Relaxed structures: I4/mmm BaO2(001) on C2/c BiVO4(010)

2 cells of BaO2(001) on 1 of BiVO4(010), with [1-10] along [001]; the film is strained by −4.5% and −4.7% in the plane and +2.3% along its normal. The learned potential PET-MAD placed the film on the substrate, for up to three pairs of terminations. DFT then relaxed up to 6 Å on each side of the interface, with the rest of the substrate held and the rest of the film rigid, and the same atoms of each slab alone.

The interface (12 Ba, 8 Bi, 56 O and 8 V atoms), relaxed in r2SCAN+rVV10:
84
Lattice="5.1104 0 0 0.0016 5.1177 0 0 0 56" pbc="T T F"
O 2.017 1.145 6.551
O 0.517 3.979 6.556
V 1.276 0.001 7.493
Bi 3.841 2.563 7.527
O 5.075 0.831 8.399
O 2.606 4.291 8.379
O 2.585 1.801 9.338
O 5.09 3.321 9.331
V 1.279 2.558 10.234
Bi 3.837 5.117 10.236
O 0.594 1.327 11.18
O 1.96 3.794 11.174
O 3.12 1.288 12.282
O 4.547 3.829 12.282
Bi 1.278 0 13.198
V 3.834 2.559 13.204
O 0 1.835 14.12
O 2.557 3.282 14.12
O 2.556 0.724 15.158
O 0.001 4.394 15.158
V 3.833 0 16.074
Bi 1.278 2.559 16.079
O 4.546 1.271 16.996
O 3.121 3.847 16.996
O 1.991 1.271 18.064
O 0.566 3.847 18.064
V 1.278 0 18.986
Bi 3.834 2.559 18.981
O 0.001 0.724 19.902
O 2.556 4.394 19.902
O 2.555 1.835 20.94
O 0.001 3.282 20.94
Bi 3.833 0 21.861
V 1.278 2.559 21.856
O 0.565 1.288 22.778
O 1.992 3.83 22.778
O 3.146 1.323 23.897
O 4.519 3.794 23.899
Bi 1.281 0.004 24.825
V 3.834 2.559 24.845
O 0.028 1.802 25.739
O 2.537 3.327 25.743
O 2.53 0.843 26.673
O 0.044 4.29 26.697
V 3.834 0.011 27.557
Bi 1.285 2.567 27.597
O 4.603 1.163 28.488
O 3.043 3.991 28.489
O 2.455 1.356 30.446
O 0.064 3.833 30.453
Ba 5.024 1.282 31.247
Ba 2.605 3.907 31.247
O 2.435 1.365 31.939
O 0.083 3.824 31.946
O 5.077 1.311 33.974
O 2.552 3.884 33.974
Ba 2.528 1.322 34.713
Ba 5.102 3.873 34.712
O 5.092 1.318 35.458
O 2.538 3.877 35.458
O 2.537 1.319 37.45
O 5.093 3.877 37.45
Ba 5.092 1.32 38.197
Ba 2.538 3.879 38.197
O 2.537 1.318 38.942
O 5.093 3.877 38.942
O 5.092 1.319 40.934
O 2.538 3.877 40.934
Ba 2.537 1.32 41.681
Ba 5.093 3.879 41.681
O 5.092 1.318 42.427
O 2.538 3.877 42.427
O 2.537 1.319 44.419
O 5.093 3.877 44.419
Ba 5.092 1.317 45.153
Ba 2.538 3.876 45.153
O 2.536 1.319 45.902
O 5.092 3.878 45.902
O 5.09 1.31 47.882
O 2.536 3.869 47.882
Ba 2.537 1.309 48.62
Ba 5.093 3.868 48.62
O 5.091 1.308 49.376
O 2.537 3.867 49.376

The strained slab of I4/mmm BaO2(001) alone (12 Ba and 24 O atoms), relaxed in r2SCAN+rVV10:
36
Lattice="5.1104 0 0 0.0016 5.1177 0 0 0 32" pbc="T T F"
O 2.538 1.316 6.562
O 5.093 3.875 6.562
Ba 5.093 1.317 7.317
Ba 2.538 3.876 7.319
O 2.537 1.319 8.056
O 5.093 3.877 8.056
O 5.092 1.326 10.036
O 2.538 3.885 10.037
Ba 2.538 1.324 10.784
Ba 5.095 3.882 10.783
O 5.094 1.325 11.52
O 2.54 3.884 11.52
O 2.539 1.326 13.511
O 5.095 3.885 13.511
Ba 5.094 1.327 14.258
Ba 2.54 3.886 14.258
O 2.539 1.325 15.004
O 5.095 3.884 15.004
O 5.094 1.326 16.996
O 2.54 3.885 16.996
Ba 2.539 1.327 17.743
Ba 5.095 3.886 17.743
O 5.094 1.325 18.489
O 2.54 3.884 18.489
O 2.539 1.326 20.48
O 5.095 3.885 20.48
Ba 5.094 1.324 21.215
Ba 2.54 3.883 21.215
O 2.538 1.327 21.963
O 5.094 3.886 21.963
O 5.092 1.318 23.944
O 2.538 3.877 23.944
Ba 2.539 1.317 24.681
Ba 5.095 3.876 24.681
O 5.093 1.316 25.438
O 2.539 3.875 25.438

The interface (12 Ba, 8 Bi, 56 O and 8 V atoms), relaxed in r2SCAN+rVV10:
84
Lattice="5.1104 0 0 0.0016 5.1177 0 0 0 56" pbc="T T F"
O 2.406 1.825 6.542
O 0.123 3.327 6.571
V 1.275 2.559 7.497
Bi 3.843 5.098 7.528
O 0.452 1.229 8.383
O 2.111 3.873 8.394
O 3.075 1.259 9.339
O 4.592 3.86 9.34
Bi 1.28 0.001 10.243
V 3.83 2.558 10.239
O 5.068 1.871 11.179
O 2.597 3.245 11.184
O 2.556 0.724 12.271
O 0.001 4.394 12.271
V 3.833 0 13.187
Bi 1.278 2.559 13.192
O 4.546 1.271 14.109
O 3.121 3.847 14.109
O 1.991 1.271 15.177
O 0.566 3.847 15.177
V 1.278 0 16.099
Bi 3.834 2.559 16.094
O 0.001 0.724 17.015
O 2.556 4.394 17.015
O 2.555 1.835 18.053
O 0.001 3.282 18.053
Bi 3.833 0 18.974
V 1.278 2.559 18.969
O 0.565 1.288 19.891
O 1.992 3.83 19.891
O 3.12 1.288 20.959
O 4.547 3.829 20.959
Bi 1.278 0 21.876
V 3.834 2.559 21.881
O 0 1.835 22.797
O 2.557 3.282 22.797
O 2.596 0.692 23.898
O 5.07 4.427 23.899
V 3.832 0 24.847
Bi 1.279 2.558 24.828
O 4.593 1.297 25.746
O 3.076 3.817 25.742
O 2.113 1.308 26.689
O 0.445 3.802 26.699
V 1.278 0 27.565
Bi 3.836 2.554 27.606
O 0.135 0.788 28.495
O 2.427 4.341 28.497
O 2.604 1.37 30.455
O 5.079 3.763 30.457
Ba 0.041 1.218 31.254
Ba 2.532 3.915 31.254
O 2.613 1.39 31.948
O 5.071 3.743 31.95
O 0.015 1.273 33.981
O 2.557 3.862 33.981
Ba 2.568 1.297 34.719
Ba 0.005 3.838 34.721
O 0.008 1.288 35.465
O 2.564 3.847 35.465
O 2.563 1.289 37.457
O 0.009 3.848 37.457
Ba 0.009 1.29 38.204
Ba 2.565 3.849 38.204
O 2.563 1.288 38.95
O 0.009 3.847 38.95
O 0.008 1.289 40.941
O 2.564 3.848 40.941
Ba 2.564 1.29 41.689
Ba 0.009 3.849 41.689
O 0.008 1.288 42.435
O 2.564 3.847 42.435
O 2.563 1.289 44.426
O 0.009 3.848 44.426
Ba 0.008 1.287 45.161
Ba 2.564 3.846 45.161
O 2.562 1.29 45.909
O 0.008 3.848 45.909
O 0.006 1.281 47.89
O 2.562 3.84 47.89
Ba 2.563 1.279 48.627
Ba 0.009 3.838 48.627
O 0.007 1.279 49.384
O 2.563 3.837 49.384
